Relaxed structures: La2Y2Ge2O

In La2Y2Ge2O, every Y atom was replaced by In, Dy or Lu. Each began in the structure of La2Y2Ge2O, and the atoms and the lattice relaxed within its symmetry.

La2Y2Ge2O (I4/mmm), relaxed in PBEsol:
{"group": "I4/mmm", "cell": {"a": 4.526, "c": 16.118}, "sites": [["Ge", "4e", 0, 0, 0.3701], ["La", "4e", 0, 0, 0.1752], ["O", "2a", 0, 0, 0], ["Y", "4c", 0, 0.5, 0]]}

La2Y2Ge2O (I4/mmm), relaxed in HSE06:
{"group": "I4/mmm", "cell": {"a": 4.561, "c": 16.383}, "sites": [["Ge", "4e", 0, 0, 0.3706], ["La", "4e", 0, 0, 0.176], ["O", "2a", 0, 0, 0], ["Y", "4c", 0, 0.5, 0]]}

La2In2Ge2O (I4/mmm), unstable to distortion according to a learned potential, relaxed in r2SCAN:
{"group": "I4/mmm", "cell": {"a": 4.62, "c": 15.579}, "sites": [["Ge", "4e", 0, 0, 0.365], ["In", "4c", 0, 0.5, 0], ["La", "4e", 0, 0, 0.1615], ["O", "2a", 0, 0, 0]]}

La2In2Ge2O (I4/mmm), unstable to distortion according to a learned potential, relaxed in HSE06:
{"group": "I4/mmm", "cell": {"a": 4.608, "c": 15.528}, "sites": [["Ge", "4e", 0, 0, 0.366], ["In", "4c", 0, 0.5, 0], ["La", "4e", 0, 0, 0.1615], ["O", "2a", 0, 0, 0]]}

La2Dy2Ge2O (I4/mmm), spin-polarized, relaxed in r2SCAN:
{"group": "I4/mmm", "cell": {"a": 4.595, "c": 16.462}, "sites": [["Dy", "4c", 0, 0.5, 0], ["Ge", "4e", 0, 0, 0.3691], ["La", "4e", 0, 0, 0.1761], ["O", "2a", 0, 0, 0]]}

La2Dy2Ge2O (I4/mmm), spin-polarized, relaxed in HSE06:
{"group": "I4/mmm", "cell": {"a": 4.558, "c": 16.53}, "sites": [["Dy", "4c", 0, 0.5, 0], ["Ge", "4e", 0, 0, 0.373], ["La", "4e", 0, 0, 0.1782], ["O", "2a", 0, 0, 0]]}

La2Lu2Ge2O (I4/mmm), relaxed in HSE06:
{"group": "I4/mmm", "cell": {"a": 4.5, "c": 16.275}, "sites": [["Ge", "4e", 0, 0, 0.3734], ["La", "4e", 0, 0, 0.1752], ["Lu", "4c", 0, 0.5, 0], ["O", "2a", 0, 0, 0]]}

La2In2Ge2O (I4/mmm), held on the lattice of La2Y2Ge2O, relaxed in PBEsol:
{"group": "I4/mmm", "cell": {"a": 4.526, "c": 16.118}, "sites": [["Ge", "4e", 0, 0, 0.3637], ["In", "4c", 0, 0.5, 0], ["La", "4e", 0, 0, 0.1604], ["O", "2a", 0, 0, 0]]}

La2In2Ge2O (I4/mmm), held on the lattice of La2Y2Ge2O, relaxed in r2SCAN:
{"group": "I4/mmm", "cell": {"a": 4.572, "c": 16.364}, "sites": [["Ge", "4e", 0, 0, 0.3643], ["In", "4c", 0, 0.5, 0], ["La", "4e", 0, 0, 0.16], ["O", "2a", 0, 0, 0]]}

La2In2Ge2O (I4/mmm), held on the lattice of La2Y2Ge2O, relaxed in HSE06:
{"group": "I4/mmm", "cell": {"a": 4.56, "c": 16.389}, "sites": [["Ge", "4e", 0, 0, 0.3638], ["In", "4c", 0, 0.5, 0], ["La", "4e", 0, 0, 0.1606], ["O", "2a", 0, 0, 0]]}
